Relaxed surfaces of RuTa4 (R-3m)

Miller indices refer to the conventional cell with roughly a = 4.6 Å, c = 14.0 Å. A slab's termination, or an adsorbate's site, needn't be the most stable one. Unless it was free, the lattice is the bulk crystal's, which may come from another functional.

A (01-15) slab (6 Ru and 24 Ta atoms), relaxed in r2SCAN:
30
Lattice="4.5683 0 0 2.2842 8.0895 0 0 0 26.463" pbc="T T F"
Ta 4.568 1.597 7.431
Ta 2.284 6.433 7.535
Ta 2.284 0.075 7.569
Ta 2.284 3.308 7.597
Ru 4.568 4.859 7.701
Ta 4.568 3.225 9.746
Ta 4.568 6.466 9.748
Ta 4.568 0.043 9.788
Ru 2.284 1.638 9.773
Ta 2.284 4.911 9.854
Ta 2.284 3.222 12.037
Ta 2.284 0.001 12.069
Ta 4.568 1.682 12.124
Ta 4.568 4.902 12.115
Ru 2.284 6.507 12.093
Ta 4.568 0.013 14.339
Ta 2.284 4.882 14.348
Ta 2.284 1.694 14.394
Ru 4.568 3.277 14.37
Ta 4.568 6.563 14.426
Ta 4.568 4.873 16.609
Ru 2.284 0.057 16.69
Ta 4.568 1.652 16.675
Ta 2.284 3.318 16.715
Ta 2.284 6.559 16.717
Ru 2.284 4.925 18.762
Ta 2.284 1.62 18.894
Ta 4.568 3.351 18.928
Ta 4.568 6.477 18.866
Ta 4.568 0.098 19.032

A (11-20) slab (6 Ru and 24 Ta atoms), relaxed in r2SCAN:
30
Lattice="5.3776 0 0 1.4967 6.8955 0 0 0 26.3209" pbc="T T F"
Ta 2.316 1.349 7.449
Ta 4.558 5.546 7.449
Ta 4.856 2.722 7.516
Ta 2.018 4.173 7.516
Ru 0 0 7.669
Ta 3.917 0.708 9.719
Ta 1.039 2.102 9.736
Ru 3.437 3.448 9.714
Ta 5.835 4.794 9.736
Ta 2.957 6.188 9.719
Ru 0 0 12.016
Ta 2.396 1.352 12.016
Ta 4.875 2.739 12.03
Ta 2 4.156 12.03
Ta 4.478 5.543 12.016
Ta 3.94 0.709 14.291
Ta 1.041 2.096 14.305
Ru 3.437 3.448 14.305
Ta 5.834 4.8 14.305
Ta 2.934 6.187 14.291
Ru 0 0 16.607
Ta 2.398 1.346 16.585
Ta 4.897 2.74 16.602
Ta 1.977 4.156 16.602
Ta 4.476 5.55 16.585
Ru 3.437 3.448 18.652
Ta 3.959 0.725 18.805
Ta 2.916 6.17 18.805
Ta 1.121 2.098 18.872
Ta 5.753 4.797 18.872

A (0001) slab (3 Ru and 12 Ta atoms), relaxed in r2SCAN with the first 5 atoms held:
15
Lattice="4.5683 0 0 -2.2842 3.9563 0 0 0 27.9245" pbc="T T F"
Ta 0 2.638 12.136
Ta 0 0 12.947
Ta 2.284 1.319 13.981
Ru 0 2.638 14.885
Ta 0 0 15.788
Ta 0 0 7.686
Ta 2.284 1.319 8.345
Ta 0 2.638 9.196
Ru 0 0 10.222
Ta 2.284 1.319 11.065
Ta 2.284 1.319 16.835
Ta 0 2.638 17.635
Ta 0 0 18.761
Ru 2.284 1.319 19.439
Ta 0 2.638 20.233

A (01-12) slab (5 Ru and 20 Ta atoms), relaxed in r2SCAN:
25
Lattice="4.5683 0 0 0 5.3776 0 0 0 31.387" pbc="T T F"
Ta 0 4.598 7.674
Ta 2.284 2.788 8.194
Ru 0 1.482 8.91
Ta 2.284 5.372 9.355
Ta 0 3.92 10.163
Ta 2.284 2.518 10.884
Ta 0 0.981 11.562
Ru 2.284 4.935 12.246
Ta 0 3.496 12.94
Ta 2.284 1.943 13.593
Ta 0 0.596 14.349
Ta 2.284 4.432 14.976
Ru 0 2.993 15.694
Ta 2.284 1.555 16.411
Ta 0 0.013 17.038
Ta 2.284 4.044 17.794
Ta 0 2.491 18.447
Ru 2.284 1.051 19.141
Ta 0 5.006 19.825
Ta 2.284 3.469 20.503
Ta 0 2.067 21.224
Ta 2.284 0.614 22.032
Ru 0 4.504 22.477
Ta 2.284 3.199 23.193
Ta 0 1.389 23.713

A (01-18) slab (14 Ru and 56 Ta atoms), relaxed in r2SCAN:
70
Lattice="4.5683 0 0 0 23.0883 0 0 0 26.1424" pbc="T T F"
Ru 0 0.231 7.744
Ta 2.284 1.619 7.872
Ta 2.284 13.332 8.019
Ta 0 3.269 8.172
Ta 0 14.957 8.204
Ta 2.284 4.758 8.341
Ta 2.284 16.382 8.396
Ta 0 6.379 8.824
Ta 0 18.023 8.851
Ru 2.284 7.846 9.228
Ta 0 9.405 9.336
Ru 2.284 19.465 9.264
Ta 0 21.029 9.326
Ta 2.284 11.037 9.7
Ta 2.284 22.63 9.715
Ta 0 12.624 9.845
Ta 0 1.129 10.001
Ta 2.284 2.75 10.372
Ta 2.284 14.315 10.405
Ru 0 15.906 10.649
Ru 0 4.329 10.658
Ta 2.284 5.867 10.938
Ta 2.284 17.461 10.971
Ta 0 7.494 11.369
Ta 0 19.081 11.405
Ta 2.284 9.036 11.55
Ta 2.284 20.624 11.599
Ta 0 10.655 11.926
Ta 0 22.223 11.983
Ru 2.284 12.205 12.22
Ru 2.284 0.7 12.297
Ta 0 13.79 12.518
Ta 0 2.265 12.574
Ta 2.284 15.445 12.941
Ta 2.284 3.906 12.954
Ta 0 5.417 13.189
Ta 0 16.966 13.201
Ta 2.284 7.057 13.569
Ta 2.284 18.621 13.624
Ru 0 8.623 13.846
Ru 0 20.206 13.922
Ta 2.284 10.188 14.159
Ta 2.284 21.756 14.216
Ta 0 11.787 14.544
Ta 0 0.287 14.592
Ta 2.284 13.33 14.737
Ta 2.284 1.829 14.773
Ta 0 3.456 15.204
Ta 0 14.95 15.171
Ru 2.284 4.994 15.485
Ru 2.284 16.505 15.493
Ta 0 18.096 15.738
Ta 0 6.573 15.77
Ta 2.284 8.194 16.142
Ta 2.284 19.787 16.298
Ta 0 9.782 16.428
Ta 0 21.374 16.443
Ta 2.284 11.382 16.817
Ta 2.284 23.006 16.807
Ru 0 1.477 16.914
Ru 0 12.946 16.879
Ta 2.284 2.944 17.319
Ta 2.284 14.388 17.292
Ta 0 16.029 17.746
Ta 0 4.565 17.801
Ta 2.284 17.454 17.938
Ta 2.284 6.054 17.97
Ta 0 19.079 18.124
Ta 0 7.704 18.271
Ru 2.284 9.092 18.398
